Relaxed surfaces of HfMo2O8 (Pmn21)

Miller indices refer to the conventional cell with roughly a = 5.9 Å, b = 7.3 Å, c = 9.1 Å. A slab's termination, or an adsorbate's site, needn't be the most stable one. Unless it was free, the lattice is the bulk crystal's, which may come from another functional.

A (110) slab (6 Hf, 12 Mo and 48 O atoms), relaxed in r2SCAN:
66
Lattice="9.1579 0 0 0 9.3892 0 0 0 29.5376" pbc="T T F"
O 3.547 0.361 7.407
O 0.418 5.027 7.888
O 1.783 2.319 7.973
Mo 2.861 1.226 8.68
O 4.13 2.365 9.493
Mo 0.936 5.159 9.479
O 2.754 4.881 9.601
O 1.725 0.129 9.719
O 0.528 6.882 10.005
O 4.519 8.88 10.07
Hf 4.518 4.13 10.245
O 5.21 6.121 10.204
O 8.448 1.301 10.545
O 0.057 4.014 10.452
O 7.246 8.208 10.503
Hf 0.115 8.763 10.516
O 6.499 3.656 10.709
Mo 5.541 7.767 10.839
Mo 7.666 2.557 11.557
O 3.884 3.955 12.091
O 6.581 1.627 12.481
O 0.511 8.71 12.451
O 5.184 7.782 12.602
O 1.927 5.785 12.748
O 8.717 3.136 12.948
Mo 3.042 4.755 13.486
O 2.806 8.488 14.181
Mo 1.065 8.8 14.163
O 4.068 5.867 14.433
O 4.788 3.223 14.484
O 2.053 3.641 14.486
O 0.682 1.056 14.708
Hf 4.72 7.808 14.651
O 5.261 0.408 14.83
Hf 0.141 3.045 14.887
O 8.647 4.987 15.104
O 6.632 7.212 15.052
O 0.209 7.63 15.054
Mo 5.644 2.054 15.374
O 7.385 2.365 15.356
Mo 7.621 6.098 16.051
O 4.138 7.717 16.59
O 6.506 5.068 16.789
O 0.605 3.072 16.935
O 5.09 2.143 17.087
O 2.002 9.226 17.057
O 8.463 6.899 17.447
Mo 3.087 8.297 17.981
Mo 0.962 3.087 18.699
O 1.92 7.197 18.829
O 3.869 0.163 18.993
Hf 4.694 2.09 19.022
O 2.667 2.646 19.035
O 4.636 6.839 19.085
O 0.631 4.732 19.334
Hf 9.096 6.724 19.293
O 9.098 1.973 19.467
O 5.107 3.971 19.532
O 6.304 1.335 19.818
O 7.332 5.973 19.937
O 8.709 8.488 20.045
Mo 5.515 5.694 20.058
Mo 7.44 0.238 20.858
O 4.997 5.827 21.649
O 6.362 8.535 21.565
O 8.126 1.104 22.131

A (101) slab (6 Hf, 12 Mo and 48 O atoms), relaxed in r2SCAN with the first 40 atoms held:
66
Lattice="7.3212 0 0 0 10.8823 0 0 0 31.69" pbc="T T F"
O 2.558 0.703 11.925
O 5.309 0.724 11.939
O 4.763 6.144 11.925
O 2.012 6.165 11.939
O 6.904 4.176 12.447
O 0.417 9.617 12.447
Mo 3.999 1.624 12.516
Mo 3.322 7.065 12.516
O 2.005 2.996 13.397
O 5.316 8.437 13.397
Mo 0.557 3.754 13.884
Mo 6.765 9.195 13.884
O 4.247 1.615 14.296
O 3.074 7.056 14.296
O 0.918 5.22 14.824
O 6.403 10.661 14.824
O 6.904 2.624 14.865
O 0.417 8.065 14.865
Hf 5.567 1.393 15.861
Hf 1.754 6.834 15.861
O 4.247 0.063 16.714
O 3.074 5.504 16.714
O 2.012 2.99 16.886
O 4.763 2.968 16.872
O 2.558 8.41 16.872
O 5.309 8.431 16.886
O 6.904 1 17.394
O 0.417 6.442 17.394
Mo 3.322 3.89 17.463
Mo 3.999 9.331 17.463
O 5.316 5.262 18.344
O 2.005 10.703 18.344
Mo 0.557 0.579 18.831
Mo 6.765 6.02 18.831
O 3.074 3.88 19.243
O 4.247 9.321 19.243
O 0.918 2.044 19.771
O 0.417 4.889 19.812
O 6.403 7.485 19.771
O 6.904 10.331 19.812
O 6.674 1.378 7.512
O 0.647 6.819 7.512
Mo 6.291 1.241 9.141
Mo 1.03 6.682 9.141
O 4.825 0.373 9.227
O 2.496 5.814 9.227
O 6.051 2.978 9.798
O 1.27 8.419 9.798
O 0.398 0.335 9.969
O 6.924 5.776 9.969
Hf 5.703 4.567 10.918
Hf 1.618 10.009 10.918
O 4.237 3.254 11.818
O 3.084 8.695 11.818
Hf 1.859 3.711 20.74
Hf 5.462 9.152 20.74
O 5.496 5.032 21.559
O 1.825 10.473 21.559
O 2.623 5.256 21.74
O 4.698 10.697 21.74
O 2.73 2.3 21.848
O 4.592 7.741 21.848
Mo 3.055 0.517 22.297
Mo 4.266 5.958 22.297
O 2.9 0.331 23.963
O 4.421 5.772 23.963

A (001) slab (4 Hf, 8 Mo and 32 O atoms), relaxed in r2SCAN with the first 26 atoms held:
44
Lattice="5.8785 0 0 0 7.3212 0 0 0 34.1041" pbc="T T F"
O 0 2.012 12.104
O 0 4.763 12.079
O 2.939 0.918 12.867
Mo 0 3.322 13.174
O 1.503 3.074 14.127
O 4.376 3.074 14.127
Hf 2.939 1.754 14.786
O 0 5.316 14.804
O 1.437 0.417 15.284
O 4.442 0.417 15.284
Mo 0 6.765 15.705
O 2.939 2.558 16.658
O 2.939 5.309 16.683
O 0 6.403 17.446
Mo 2.939 3.999 17.753
O 1.436 4.247 18.706
O 4.442 4.247 18.706
O 2.939 2.005 19.383
Hf 0 5.567 19.365
O 1.503 6.904 19.863
O 4.376 6.904 19.863
Mo 2.939 0.557 20.284
O 0 4.763 21.237
O 0 2.012 21.262
O 2.939 0.918 22.025
Mo 0 3.322 22.332
O 2.939 5.52 7.055
O 2.939 2.853 7.554
Mo 2.939 4.373 8.289
O 1.401 4.686 9.317
O 4.478 4.686 9.317
Hf 0 5.642 10.267
O 2.939 2.265 10.389
O 1.464 7.145 10.582
O 4.414 7.145 10.582
Mo 2.939 0.718 11.068
O 1.506 3.139 23.307
O 4.372 3.139 23.307
Hf 2.939 1.718 23.799
O 0 5.583 23.937
O 1.496 0.667 24.69
O 4.383 0.667 24.69
Mo 0 6.94 24.988
O 0 6.378 26.578
